Relaxed structures from a DFT study of EtSH adsorbed on amorphous SiO2 with 4.1 F per nm²

They can include metastable forms and reference structures, such as a clean host or a free molecule. Learned potentials proposed many of the starting structures, and made any amorphous part.

A slab (C2F6H12O54SSi29), relaxed in r2SCAN+rVV10 with the first 34 atoms held:
104
Lattice="12.0481 0 0 -0.1842 12.0409 0 0 0 31" pbc="T T F"
H 6.495 8.504 5
H 1.397 2.37 5.221
H 5.891 4.253 5.189
H 11.44 11.547 5.236
O 0.269 11.591 5.618
O 0.771 2.226 5.933
O 8.161 3.645 6.092
H 10.633 4.226 6.212
Si 6.606 3.958 6.436
Si 6.571 8.685 6.449
Si 0.771 0.764 6.654
O 7.192 10.182 6.744
H 2.94 4.14 6.884
Si 9.444 3.98 7.027
O 5.941 2.668 7.147
O 7.549 7.546 7.092
O 5.076 8.57 7.086
O 2.237 0.405 7.21
O 6.488 5.182 7.481
O 9.145 0.083 7.704
O 11.695 0.874 7.784
O 9.067 5.368 7.81
O 3.884 10.753 7.875
O 9.703 2.679 7.951
Si 7.654 6.183 7.968
Si 7.948 10.878 8
Si 3.326 0.06 8.346
Si 10.2 1.178 8.301
Si 4.285 9.267 8.312
O 8.806 9.659 8.647
O 2.967 8.441 8.835
O 6.863 11.426 9.101
O 5.329 9.28 9.562
O 2.308 11.819 9.685
Si 3.011 4.304 8.326
O 3.033 5.9 8.453
O 4.475 1.16 8.657
Si 5.356 2.514 8.659
O 4.371 3.739 8.991
O 1.785 3.628 9.139
O 7.314 6.457 9.52
Si 2.858 7.021 9.571
O 6.537 2.628 9.776
O 10.345 1.101 9.904
Si 9.187 9.486 10.223
O 1.412 6.781 10.272
O 10.663 10.037 10.501
O 11.734 3.282 10.557
O 4.134 7.032 10.583
Si 1.304 3.318 10.658
O 9.015 7.969 10.737
Si 7.1 11.495 10.709
O 9.043 3.184 10.762
Si 10.457 2.369 10.917
Si 4.977 8.395 10.921
Si 7.607 2.448 10.973
Si 7.674 7.084 10.955
Si 2.008 0.294 11.137
O 7.95 0.873 11.054
O 8.148 10.352 11.099
O 1.982 1.929 11.165
O 0.321 11.827 11.356
O 6.413 7.949 11.52
O 1.711 4.574 11.64
Si 1.179 6.115 11.737
O 5.849 11.352 11.731
Si 11.412 10.624 11.808
O 4.008 9.248 11.887
O 8 5.925 12.026
O 2.764 11.601 12.235
O 11.706 6.104 12.332
O 0.223 9.362 12.342
O 10.717 1.841 12.411
O 7.074 2.817 12.463
O 1.92 7.187 12.72
O 10.361 11.268 12.88
Si 3.357 10.276 12.96
H 3.475 2.999 13.1
Si 1.13 8.481 13.356
Si 5.893 11.377 13.373
Si 10.253 0.719 13.465
Si 8.537 5.663 13.511
F 9.169 4.219 13.579
O 8.721 1.065 13.832
Si 7.357 1.926 13.804
O 6.176 0.837 13.928
Si 11.305 6.48 13.877
O 9.708 6.687 13.941
O 2.268 9.494 13.878
F 7.119 10.521 13.858
O 4.54 10.743 13.944
C 3.396 2.926 14.186
H 1.004 2.961 14.304
O 0.061 7.799 14.381
H 4.203 2.278 14.53
H 2.662 4.935 14.509
F 7.356 5.762 14.528
S 1.889 1.999 14.619
H 4.423 4.783 14.57
F 11.082 0.87 14.788
C 3.483 4.293 14.837
F 11.715 5.272 14.798
F 7.26 2.88 15.04
H 3.43 4.213 15.923

A slab (C2F6H12O54SSi29), relaxed in r2SCAN+rVV10 with the first 34 atoms held:
104
Lattice="12.0481 0 0 -0.1842 12.0409 0 0 0 31" pbc="T T F"
H 6.495 8.504 5
H 1.397 2.37 5.221
H 5.891 4.253 5.189
H 11.44 11.547 5.236
O 0.269 11.591 5.618
O 0.771 2.226 5.933
O 8.161 3.645 6.092
H 10.633 4.226 6.212
Si 6.606 3.958 6.436
Si 6.571 8.685 6.449
Si 0.771 0.764 6.654
O 7.192 10.182 6.744
H 2.94 4.14 6.884
Si 9.444 3.98 7.027
O 5.941 2.668 7.147
O 7.549 7.546 7.092
O 5.076 8.57 7.086
O 2.237 0.405 7.21
O 6.488 5.182 7.481
O 9.145 0.083 7.704
O 11.695 0.874 7.784
O 9.067 5.368 7.81
O 3.884 10.753 7.875
O 9.703 2.679 7.951
Si 7.654 6.183 7.968
Si 7.948 10.878 8
Si 3.326 0.06 8.346
Si 10.2 1.178 8.301
Si 4.285 9.267 8.312
O 8.806 9.659 8.647
O 2.967 8.441 8.835
O 6.863 11.426 9.101
O 5.329 9.28 9.562
O 2.308 11.819 9.685
Si 3.013 4.295 8.33
O 2.996 5.89 8.475
O 4.469 1.165 8.659
Si 5.359 2.516 8.663
O 4.387 3.753 8.98
O 1.807 3.578 9.142
O 7.313 6.449 9.523
Si 2.844 7.026 9.579
O 6.528 2.613 9.797
O 10.33 1.08 9.901
Si 9.183 9.474 10.22
O 1.398 6.815 10.289
O 11.719 3.254 10.51
O 10.664 10.012 10.493
O 4.128 7.042 10.582
Si 1.286 3.306 10.653
O 9.008 7.96 10.733
Si 7.104 11.49 10.709
O 9.038 3.177 10.757
Si 10.446 2.355 10.903
Si 4.978 8.398 10.92
Si 7.607 2.436 10.988
Si 7.669 7.074 10.963
Si 1.998 0.291 11.132
O 7.958 0.861 11.061
O 8.149 10.345 11.099
O 1.949 1.922 11.217
O 0.313 11.813 11.338
O 6.411 7.951 11.52
O 1.625 4.577 11.621
Si 1.145 6.124 11.739
O 5.853 11.352 11.736
Si 11.418 10.6 11.792
O 4.005 9.257 11.882
O 8.015 5.938 12.047
O 11.675 6.15 12.338
O 0.249 9.353 12.324
O 2.736 11.61 12.258
O 10.722 1.828 12.395
O 7.123 2.779 12.5
O 1.912 7.169 12.741
S 4.718 4.82 12.772
O 10.378 11.243 12.874
H 4.075 5.967 13.046
Si 3.355 10.28 12.959
Si 1.133 8.478 13.361
Si 5.904 11.364 13.379
Si 10.296 0.699 13.456
Si 8.53 5.682 13.537
F 9.174 4.242 13.604
Si 7.413 1.891 13.835
O 8.775 1.025 13.873
Si 11.289 6.51 13.891
O 2.276 9.488 13.884
F 7.112 10.477 13.854
O 4.537 10.752 13.943
O 6.221 0.811 13.959
O 9.696 6.716 13.97
H 2.281 3.659 14.095
H 4.682 2.988 14.247
C 4.395 4.032 14.386
O 0.055 7.828 14.393
F 7.378 5.783 14.585
F 11.197 0.856 14.732
C 2.945 4.126 14.823
F 11.713 5.304 14.808
H 2.639 5.167 14.942
F 7.339 2.838 15.08
H 5.069 4.462 15.128
H 2.806 3.627 15.785

A slab (C2F6H12O54SSi29), relaxed in r2SCAN+rVV10 with the first 34 atoms held:
104
Lattice="12.0481 0 0 -0.1842 12.0409 0 0 0 31" pbc="T T F"
H 6.495 8.504 5
H 1.397 2.37 5.221
H 5.891 4.253 5.189
H 11.44 11.547 5.236
O 0.269 11.591 5.618
O 0.771 2.226 5.933
O 8.161 3.645 6.092
H 10.633 4.226 6.212
Si 6.606 3.958 6.436
Si 6.571 8.685 6.449
Si 0.771 0.764 6.654
O 7.192 10.182 6.744
H 2.94 4.14 6.884
Si 9.444 3.98 7.027
O 5.941 2.668 7.147
O 7.549 7.546 7.092
O 5.076 8.57 7.086
O 2.237 0.405 7.21
O 6.488 5.182 7.481
O 9.145 0.083 7.704
O 11.695 0.874 7.784
O 9.067 5.368 7.81
O 3.884 10.753 7.875
O 9.703 2.679 7.951
Si 7.654 6.183 7.968
Si 7.948 10.878 8
Si 3.326 0.06 8.346
Si 10.2 1.178 8.301
Si 4.285 9.267 8.312
O 8.806 9.659 8.647
O 2.967 8.441 8.835
O 6.863 11.426 9.101
O 5.329 9.28 9.562
O 2.308 11.819 9.685
Si 3.005 4.298 8.33
O 3.007 5.893 8.472
O 4.473 1.161 8.659
Si 5.356 2.516 8.66
O 4.373 3.744 8.989
O 1.788 3.6 9.139
O 7.308 6.459 9.518
Si 2.843 7.026 9.579
O 6.534 2.625 9.784
O 10.347 1.104 9.903
Si 9.184 9.482 10.222
O 1.397 6.811 10.285
O 10.662 10.029 10.496
O 11.738 3.284 10.566
O 4.123 7.038 10.59
Si 1.308 3.32 10.667
O 9.007 7.966 10.739
Si 7.102 11.496 10.708
O 9.044 3.186 10.759
Si 10.459 2.371 10.917
Si 4.969 8.398 10.921
Si 7.61 2.446 10.977
Si 7.664 7.084 10.956
Si 2.002 0.297 11.131
O 7.954 0.871 11.056
O 8.147 10.351 11.1
O 1.985 1.927 11.176
O 0.314 11.83 11.348
O 6.404 7.952 11.522
O 1.73 4.593 11.613
Si 1.178 6.122 11.744
O 5.848 11.356 11.73
Si 11.413 10.618 11.798
O 3.998 9.265 11.876
O 7.984 5.924 12.027
O 0.239 9.366 12.328
O 2.74 11.62 12.259
O 10.711 1.832 12.406
O 11.713 6.097 12.354
O 7.09 2.809 12.474
O 1.924 7.189 12.731
O 10.364 11.258 12.875
Si 3.352 10.285 12.958
H 3.765 2.437 13.235
Si 1.131 8.485 13.356
Si 5.897 11.374 13.373
Si 10.266 0.711 13.463
Si 8.536 5.675 13.509
F 9.174 4.235 13.581
H 3.389 4.885 13.709
Si 7.376 1.918 13.815
O 6.197 0.827 13.937
O 8.741 1.057 13.856
Si 11.296 6.494 13.891
O 9.699 6.714 13.923
O 2.267 9.503 13.882
F 7.113 10.501 13.852
O 4.536 10.753 13.941
C 3.549 2.79 14.246
H 5.005 4.379 14.199
C 3.94 4.249 14.403
O 0.052 7.821 14.378
F 7.36 5.769 14.533
S 1.762 2.599 14.581
H 1.755 1.261 14.697
F 11.132 0.845 14.766
F 11.676 5.314 14.852
H 4.097 2.167 14.952
F 7.277 2.873 15.05
H 3.745 4.6 15.417
